Relaxed point defects in Y2Zr2N3 (C2/m)

Each is one defect in a periodic cell, named by the atoms that it adds and removes. Nearby atoms may have rearranged, and its site needn't be the most stable one. Unless it was free, the lattice is the bulk crystal's, which may come from another functional.

One N vacancy (N26Y18Zr18), relaxed in r2SCAN:
62
Lattice="0 -10.1976 0 -7.2242 5.0988 5.5658 -9.9823 0 -5.5481" pbc="T T T"
N -9.959 0 -5.526
N -7.518 -8.488 -4.111
N -7.527 -5.099 -4.121
N -7.518 -1.71 -4.111
Zr -8.896 -6.802 -3.577
Zr -8.896 -3.396 -3.577
Zr -8.862 0 -3.644
Zr -6.753 -8.426 -1.975
Zr -6.753 -1.772 -1.975
Zr -12.567 -6.795 -1.948
Zr -6.832 -5.099 -1.944
Zr -12.567 -3.403 -1.948
Zr -12.544 0 -1.947
N -8.223 -6.779 -1.423
N -13.941 -5.099 -1.424
N -8.223 -3.419 -1.423
N -13.944 -1.696 -1.428
N -13.944 1.696 -1.428
Y -4.141 -6.795 -0.791
Y -9.883 -5.099 -0.777
Y -15.62 -3.396 -0.787
Y -4.141 -3.403 -0.791
Y -9.939 -1.756 -0.774
Y -15.618 0 -0.779
Y -4.157 0 -0.788
Y -9.939 1.756 -0.774
Y -15.62 3.396 -0.787
N -5.737 -8.49 -0.014
N -5.734 -5.099 0.004
N -11.474 -3.398 0.015
N -5.737 -1.708 -0.014
N -11.458 0 0.001
N -11.474 3.398 0.015
Y -1.593 -8.494 0.797
Y -7.333 -6.804 0.804
Y -13.054 -5.099 0.811
Y -1.587 -5.099 0.796
Y -7.333 -3.394 0.804
Y -13.07 -1.693 0.807
Y -1.593 -1.703 0.797
Y -13.07 1.693 0.807
Y -7.278 0 0.853
N -3.268 -6.791 1.444
N -3.268 -3.407 1.444
N -9.006 -1.696 1.439
N -3.268 0 1.44
N -9.006 1.696 1.439
N -9.005 -5.099 1.456
Zr -4.652 -5.099 1.955
Zr -10.39 -3.405 1.985
Zr -4.643 -1.697 1.96
Zr -10.362 0 1.958
Zr -4.643 1.697 1.96
Zr -10.39 3.405 1.985
Zr -8.315 -5.099 3.609
Zr -8.31 -1.701 3.61
Zr -8.31 1.701 3.61
N -9.688 -3.399 4.138
N -9.69 0 4.13
N -9.688 3.399 4.138
N -7.225 -1.698 5.564
N -7.225 1.698 5.564

O in place of one N atom (N26OY18Zr18), relaxed in r2SCAN:
63
Lattice="0 -10.1976 0 -7.2242 5.0988 5.5658 -9.9823 0 -5.5481" pbc="T T T"
N -7.518 -8.502 -4.121
N -7.515 -5.099 -4.114
N -7.518 -1.696 -4.121
Zr -8.895 -6.802 -3.589
Zr -8.895 -3.395 -3.589
Zr -8.875 0 -3.544
Zr -6.817 -8.491 -1.949
Zr -12.558 -6.795 -1.947
Zr -6.824 -5.099 -1.949
Zr -12.558 -3.403 -1.947
Zr -6.817 -1.707 -1.949
Zr -12.562 0 -1.944
N -8.205 -6.795 -1.424
N -13.954 -5.099 -1.416
N -8.205 -3.403 -1.424
N -13.955 -1.703 -1.416
N -8.209 0 -1.44
N -13.955 1.703 -1.416
Y -4.14 -6.799 -0.79
Y -9.881 -5.099 -0.78
Y -15.598 -3.389 -0.788
Y -4.14 -3.399 -0.79
Y -9.884 -1.703 -0.788
Y -15.616 0 -0.779
Y -4.141 0 -0.792
Y -9.884 1.703 -0.788
Y -15.598 3.389 -0.788
N -5.735 -8.497 0.006
N 0 -6.819 0
N -5.734 -5.099 0.006
N -11.472 -3.398 0.012
N 0 -3.379 0
N -5.735 -1.701 0.006
N -11.472 0 0.012
O 0 0 0
N -11.472 3.398 0.012
Y -1.608 -8.487 0.806
Y -7.322 -6.802 0.806
Y -13.065 -5.099 0.809
Y -1.591 -5.099 0.796
Y -7.322 -3.396 0.806
Y -13.067 -1.7 0.808
Y -1.608 -1.71 0.806
Y -7.326 0 0.798
Y -13.067 1.7 0.808
N -3.252 -6.802 1.434
N -3.252 -3.396 1.434
N -9.002 -1.696 1.442
N -3.252 0 1.434
N -9.002 1.696 1.442
N -8.998 -5.099 1.458
Zr -4.644 -5.099 1.961
Zr -10.389 -3.392 1.967
Zr -4.649 -1.696 1.964
Zr -10.382 0 1.966
Zr -4.649 1.696 1.964
Zr -10.389 3.392 1.967
Zr -8.332 -5.099 3.562
Zr -8.311 -1.704 3.606
Zr -8.311 1.704 3.606
N -9.688 -3.403 4.139
N -9.691 0 4.131
N -9.688 3.403 4.139

One interstitial He atom (HeN24Y16Zr16), relaxed in r2SCAN with the lattice free:
57
Lattice="-11.503 0 0.0292 13.0043 -6.8055 -5.5885 -26.0087 0 11.177" pbc="T T T"
N 1.505 -6.804 -5.548
N 3.961 -5.104 -4.119
Zr 8.324 -5.104 -3.616
He 1.561 -5.104 -3.248
Zr -1.116 -6.801 -1.931
Zr -6.835 -5.104 -1.933
Zr -1.116 -3.408 -1.931
N 3.275 -6.781 -1.458
N 3.275 -3.427 -1.458
N -2.495 -5.104 -1.414
Y 1.577 -5.104 -0.762
Y -4.166 -3.403 -0.774
Y 1.593 -1.717 -0.825
N -5.754 -5.104 0.017
N -11.516 -3.402 0.044
N -5.762 -1.701 0.022
Y -7.353 -6.804 0.819
Y -13.115 -5.104 0.849
Y -7.353 -3.404 0.819
Y -7.338 -0.007 0.81
Y -13.108 -1.696 0.852
N -9 -1.723 1.432
N -9.035 -5.104 1.455
N -14.784 -3.402 1.488
N -14.795 0 1.48
Zr -4.668 -5.104 1.974
Zr -10.419 -3.4 1.986
Zr -4.668 -1.699 1.977
Zr -10.361 -0.088 1.951
Zr -19.846 -5.104 3.643
Zr -14.102 -3.4 3.651
Zr -19.845 -1.713 3.656
N -9.733 -3.403 4.15
N -15.503 -5.104 4.176
N -15.498 -1.705 4.173
Y -17.17 -6.804 4.806
Y -11.395 -5.104 4.779
Y -17.17 -3.404 4.806
Y -11.411 -1.685 4.763
Y -17.17 0.001 4.814
N -18.771 -5.104 5.61
N -24.504 -3.404 5.629
N -18.766 -1.701 5.61
N -24.521 -0.001 5.632
Y -26.15 -5.104 6.412
Y -20.342 -3.396 6.399
Y -26.112 -1.707 6.44
N -22.004 -1.68 7.02
N -27.799 -3.402 7.068
N -27.789 -0.001 7.077
Zr -23.365 -3.315 7.54
Zr -17.673 -1.703 7.565
Zr -23.423 -0.002 7.575
Zr -32.849 -1.689 9.245
Zr -27.106 -0.003 9.24
N -22.737 0.001 9.738
N -28.503 -1.697 9.762

One interstitial H atom (HN30Y20Zr20), relaxed in r2SCAN with the lattice free:
71
Lattice="-4.2473 -8.5009 -5.5467 11.4843 0 -0.0209 -22.9685 -17.0018 0.0418" pbc="T T T"
N 1.497 -10.201 -5.551
N -21.472 -23.807 -5.509
N -15.733 -22.101 -5.519
N -9.993 -20.406 -5.527
N -15.735 -18.707 -5.513
N -9.993 -17.004 -5.531
N -4.251 -15.301 -5.534
N -9.993 -13.602 -5.527
N -4.248 -11.907 -5.54
N -4.25 -8.503 -5.54
Y -17.322 -23.806 -4.721
Y -23.066 -22.105 -4.699
Y -17.331 -20.403 -4.722
Y -11.587 -18.705 -4.729
Y -5.852 -17.004 -4.729
Y -11.587 -15.303 -4.729
Y -5.847 -13.605 -4.743
Y -0.098 -11.903 -4.741
Y -5.838 -10.202 -4.742
Y -0.091 -8.503 -4.729
N -18.998 -22.104 -4.08
N -13.262 -20.404 -4.093
N -19.011 -18.703 -4.075
N -13.253 -17.004 -4.094
N -7.527 -15.305 -4.096
N -1.778 -13.604 -4.114
N -7.514 -11.904 -4.1
N -1.789 -10.196 -4.109
N 3.973 -8.503 -4.126
N -1.789 -6.81 -4.109
Zr -14.637 -22.104 -3.566
Zr -20.387 -20.406 -3.555
Zr -14.645 -18.701 -3.581
Zr -8.901 -17.004 -3.573
Zr -14.645 -15.307 -3.581
Zr -8.903 -13.602 -3.576
Zr -3.153 -11.904 -3.587
Zr -8.882 -10.215 -3.593
Zr -3.172 -8.503 -3.594
Zr 2.603 -6.792 -3.614
H 0.024 -8.503 -2.443
Zr -18.32 -18.702 -1.905
Zr -12.58 -17.004 -1.925
Zr -6.836 -15.306 -1.926
Zr -12.584 -13.597 -1.917
Zr -6.835 -11.911 -1.927
Zr -1.098 -10.186 -1.945
Zr -6.84 -8.503 -1.928
Zr -1.098 -6.82 -1.945
Zr 4.65 -5.095 -1.948
Zr -1.099 -3.409 -1.938
N -13.952 -18.704 -1.408
N -19.699 -17.004 -1.385
N -13.952 -15.304 -1.408
N -8.217 -13.603 -1.407
N -13.974 -11.921 -1.392
N -8.207 -10.204 -1.415
N -2.498 -8.503 -1.415
N 3.277 -6.802 -1.436
N -2.49 -5.085 -1.413
N 3.267 -3.403 -1.428
Y -15.632 -17.004 -0.767
Y -9.895 -15.305 -0.773
Y -15.636 -13.603 -0.767
Y -9.893 -11.903 -0.779
Y -4.149 -10.207 -0.783
Y -9.917 -8.503 -0.794
Y -4.149 -6.799 -0.783
Y 1.591 -5.103 -0.8
Y 7.333 -3.403 -0.809
Y 1.589 -1.701 -0.794

One interstitial C atom (CN30Y20Zr20), relaxed in r2SCAN with the lattice free:
71
Lattice="-4.258 -8.4997 -5.6342 11.3675 0 0.0895 -22.7351 -16.9994 -0.1789" pbc="T T T"
N -15.643 -22.099 -5.713
N -15.609 -18.702 -5.696
N -4.242 -15.299 -5.606
N -4.276 -11.901 -5.623
N 7.075 -8.501 -5.527
Y -22.9 -22.087 -5.041
Y -17.198 -20.389 -4.984
Y -17.243 -23.794 -4.939
Y -11.497 -18.706 -4.88
Y -5.812 -17 -4.879
Y -11.497 -15.295 -4.88
Y -5.831 -13.612 -4.894
Y -0.165 -11.914 -4.862
Y -0.213 -8.501 -4.942
Y -5.876 -10.206 -4.85
N -18.889 -22.089 -4.286
N -18.868 -18.703 -4.322
N -13.184 -20.412 -4.235
N -13.158 -17 -4.167
N -7.5 -15.298 -4.232
N -7.521 -11.912 -4.197
N -1.846 -10.197 -4.193
N -1.846 -6.804 -4.193
N -1.816 -13.589 -4.146
N 3.792 -8.501 -4.09
Zr -20.233 -20.421 -3.794
Zr -14.541 -22.119 -3.722
Zr -14.562 -18.706 -3.705
Zr -8.851 -17 -3.731
Zr -14.562 -15.295 -3.705
Zr -8.866 -13.579 -3.705
Zr -3.203 -8.501 -3.672
Zr -3.174 -11.881 -3.632
Zr 2.333 -10.086 -3.531
Zr 2.333 -6.915 -3.531
C 0.7 -8.501 -2.799
Zr -18.141 -18.706 -2.161
Zr -6.773 -15.295 -2.071
Zr -12.469 -13.579 -2.072
Zr -6.793 -11.881 -2.055
Zr -0.933 -10.086 -2.066
Zr -0.933 -6.915 -2.066
Zr -12.484 -17 -2.046
Zr -6.764 -8.501 -2.015
Zr 4.574 -5.12 -1.965
Zr -1.102 -3.422 -1.982
N -19.545 -17 -1.699
N -13.813 -11.912 -1.579
N -13.835 -18.703 -1.544
N -13.835 -15.298 -1.544
N -8.151 -13.589 -1.541
N -8.121 -10.197 -1.494
N -2.392 -8.501 -1.508
N -2.446 -5.089 -1.49
N 3.216 -3.412 -1.452
N 3.246 -6.804 -1.404
Y -15.523 -17 -0.897
Y -9.838 -15.295 -0.897
Y -15.504 -13.612 -0.882
Y -9.802 -11.914 -0.825
Y -4.092 -10.206 -0.837
Y -4.092 -6.795 -0.837
Y 1.53 -1.707 -0.807
Y -9.754 -8.501 -0.746
Y 1.565 -5.088 -0.735
Y 7.231 -3.389 -0.703
N -17.093 -15.299 -0.17
N -5.692 -11.901 -0.064
N -5.675 -8.501 -0.07
N -5.692 -5.1 -0.064
N 5.642 -1.703 0.009

One interstitial O atom (N30OY20Zr20), relaxed in r2SCAN with the lattice free:
71
Lattice="-4.2494 -8.484 -5.6001 11.3964 0 0.05 -22.7928 -16.9681 -0.0999" pbc="T T T"
N -15.651 -22.042 -5.647
N -4.255 -11.856 -5.597
Y -17.242 -23.735 -4.871
Y -22.929 -22.018 -4.927
Y -17.223 -20.338 -4.892
Y -0.159 -8.465 -4.885
Y -11.513 -18.647 -4.827
Y -5.812 -16.949 -4.827
Y -11.513 -15.251 -4.827
Y -5.827 -13.56 -4.842
Y -0.136 -11.88 -4.827
Y -5.846 -10.163 -4.821
N -18.907 -22.058 -4.223
N -13.19 -20.35 -4.195
N -18.879 -18.648 -4.24
N -13.172 -16.949 -4.162
N -7.483 -15.249 -4.19
N -7.511 -11.839 -4.173
N -1.778 -10.144 -4.164
N -1.778 -6.785 -4.164
N -1.794 -13.547 -4.145
N 3.851 -8.465 -4.108
Zr -14.556 -22.055 -3.674
Zr -20.261 -20.357 -3.711
Zr -14.563 -18.654 -3.657
Zr -8.852 -16.949 -3.673
Zr -14.563 -15.244 -3.657
Zr -8.865 -13.54 -3.661
Zr -3.16 -11.842 -3.624
Zr -8.937 -10.119 -3.616
Zr -3.18 -8.465 -3.648
Zr 2.46 -6.81 -3.566
O 0.725 -8.465 -2.795
Zr -18.177 -18.654 -2.083
Zr -12.492 -16.949 -2.018
Zr -6.78 -15.244 -2.033
Zr -12.479 -13.54 -2.029
Zr -6.787 -11.842 -2.017
Zr -1.011 -10.119 -2.025
Zr -6.767 -8.465 -1.993
Zr -1.011 -6.81 -2.025
Zr 4.609 -5.087 -1.967
Zr -1.083 -3.389 -1.979
N -19.568 -16.949 -1.579
N -13.861 -18.648 -1.5
N -13.861 -15.249 -1.5
N -8.154 -13.547 -1.496
N -13.833 -11.839 -1.518
N -8.169 -10.144 -1.476
N -2.402 -8.465 -1.482
N -2.436 -5.09 -1.468
N 3.227 -6.785 -1.426
N 3.243 -3.382 -1.446
Y -15.531 -16.949 -0.864
Y -9.83 -15.251 -0.864
Y -15.517 -13.56 -0.849
Y -9.811 -11.88 -0.814
Y -4.101 -10.163 -0.819
Y -9.788 -8.465 -0.756
Y -4.101 -6.767 -0.819
Y 1.585 -5.049 -0.764
Y 1.566 -1.678 -0.814
Y 7.276 -3.37 -0.749
N -11.407 -16.949 -0.052
N -17.113 -15.258 -0.078
N -11.377 -10.156 -0.062
N -5.693 -11.856 -0.044
N -5.687 -8.465 -0.039
N 0.019 -6.774 -0.012
N -5.692 -5.074 -0.044
N 5.679 -1.672 0.022

One interstitial S atom (N30SY20Zr20), relaxed in r2SCAN with the lattice free:
71
Lattice="-4.2689 -8.4933 -5.6402 11.4422 0 0.055 -22.8845 -16.9866 -0.1101" pbc="T T T"
N -15.714 -22.094 -5.691
N -15.696 -18.705 -5.663
N -4.253 -15.302 -5.608
N -4.272 -11.912 -5.636
N -4.277 -8.51 -5.631
Y -0.234 -8.51 -5.094
Y -23.02 -22.096 -4.978
Y -17.307 -23.792 -4.915
Y -17.293 -20.397 -4.936
Y -5.83 -17.003 -4.866
Y -5.851 -13.609 -4.881
Y -0.135 -11.911 -4.868
Y -5.865 -10.214 -4.86
Y -11.545 -18.717 -4.846
Y -11.545 -15.289 -4.846
N -18.961 -22.098 -4.264
N -18.964 -18.706 -4.287
N -13.239 -20.416 -4.222
N -7.522 -15.3 -4.232
N -1.797 -13.591 -4.167
N -7.519 -11.909 -4.209
N -1.831 -10.197 -4.211
N -1.831 -6.822 -4.211
N -13.187 -17.003 -4.118
N 3.899 -8.51 -4.142
Zr -20.338 -20.429 -3.751
Zr -14.616 -22.108 -3.711
Zr -14.625 -18.724 -3.662
Zr -8.88 -17.003 -3.726
Zr -14.625 -15.282 -3.662
Zr -8.896 -13.577 -3.696
Zr -3.173 -11.898 -3.656
Zr -8.928 -10.182 -3.672
Zr -3.192 -8.51 -3.689
Zr 2.514 -6.838 -3.617
S 0.726 -8.51 -2.814
Zr -18.249 -18.724 -2.132
Zr -6.807 -15.282 -2.077
Zr -12.552 -17.003 -2.012
Zr -12.536 -13.577 -2.043
Zr -6.816 -11.898 -2.027
Zr -1.062 -10.182 -2.011
Zr -6.798 -8.51 -1.994
Zr -1.062 -6.838 -2.011
Zr 4.626 -5.122 -1.972
Zr -1.094 -3.443 -1.988
N -19.687 -17.003 -1.675
N -13.91 -18.706 -1.507
N -13.91 -15.3 -1.507
N -8.193 -13.591 -1.516
N -13.913 -11.909 -1.529
N -8.158 -10.197 -1.472
N -2.446 -8.51 -1.486
N -2.471 -5.111 -1.474
N 3.249 -3.429 -1.461
N 3.284 -6.822 -1.417
Y -15.602 -17.003 -0.873
Y -9.887 -15.289 -0.893
Y -15.581 -13.609 -0.857
Y -9.854 -11.911 -0.815
Y -4.124 -10.215 -0.823
Y -4.124 -6.805 -0.823
Y 1.588 -5.109 -0.76
Y 1.555 -1.73 -0.838
Y 7.304 -3.411 -0.747
Y -9.756 -8.51 -0.589
N -17.178 -15.302 -0.13
N -5.712 -8.51 -0.052
N -5.718 -11.912 -0.048
N -5.718 -5.107 -0.048
N 5.706 -1.718 -0.02

One interstitial F atom (FN30Y20Zr20), relaxed in r2SCAN with the lattice free:
71
Lattice="-4.2515 -8.5017 -5.575 11.4626 0 0.0042 -22.9253 -17.0034 -0.0084" pbc="T T T"
N -15.724 -22.109 -5.565
N -9.989 -20.405 -5.567
N -9.992 -17.006 -5.57
N -9.989 -13.607 -5.567
N -4.262 -11.903 -5.561
N -4.263 -8.504 -5.563
N -21.459 -23.817 -5.544
N 1.466 -10.194 -5.535
Y -0.156 -8.504 -4.878
Y -17.3 -23.806 -4.781
Y -23.045 -22.098 -4.786
Y -17.313 -20.409 -4.773
Y -11.576 -18.711 -4.763
Y -5.849 -17.006 -4.763
Y -11.576 -15.3 -4.763
Y -5.85 -13.603 -4.768
Y -0.12 -11.914 -4.777
Y -5.837 -10.205 -4.777
N -18.979 -22.12 -4.142
N -13.253 -20.41 -4.128
N -18.981 -18.706 -4.137
N -13.242 -17.006 -4.104
N -7.518 -15.306 -4.132
N -1.791 -13.602 -4.123
N -7.516 -11.891 -4.137
N -1.771 -10.178 -4.116
N 3.91 -8.504 -4.11
N -1.771 -6.83 -4.116
Zr -14.634 -22.109 -3.61
Zr -20.367 -20.404 -3.606
Zr -14.631 -18.719 -3.589
Zr -8.902 -17.006 -3.61
Zr -14.631 -15.292 -3.589
Zr -8.904 -13.607 -3.602
Zr -3.171 -11.903 -3.605
Zr -8.858 -10.263 -3.624
Zr -3.189 -8.504 -3.613
Zr 2.605 -6.744 -3.62
F 0.401 -8.504 -2.63
Zr -18.298 -18.719 -1.98
Zr -12.564 -17.006 -1.953
Zr -6.836 -15.292 -1.976
Zr -12.563 -13.6 -1.955
Zr -1.101 -3.408 -1.951
Zr -6.826 -11.908 -1.946
Zr -1.117 -10.234 -1.945
Zr -6.831 -8.504 -1.95
Zr -1.117 -6.773 -1.945
Zr 4.637 -5.1 -1.942
N -19.68 -17.006 -1.459
N -13.944 -18.707 -1.431
N -13.944 -15.304 -1.431
N -8.208 -13.607 -1.431
N -13.947 -11.897 -1.425
N -8.233 -10.188 -1.437
N -2.446 -8.504 -1.45
N 3.23 -6.82 -1.433
N -2.484 -5.111 -1.421
N 3.254 -3.401 -1.427
Y -15.618 -17.006 -0.792
Y -9.888 -15.3 -0.804
Y -15.614 -13.599 -0.802
Y -9.875 -11.915 -0.782
Y -4.158 -10.207 -0.783
Y -4.158 -6.801 -0.783
Y 1.588 -5.092 -0.778
Y 7.312 -3.409 -0.793
Y 1.575 -1.707 -0.799
Y -9.843 -8.504 -0.682
N -11.469 -10.197 -0.009
N -0.006 -6.811 -0.005
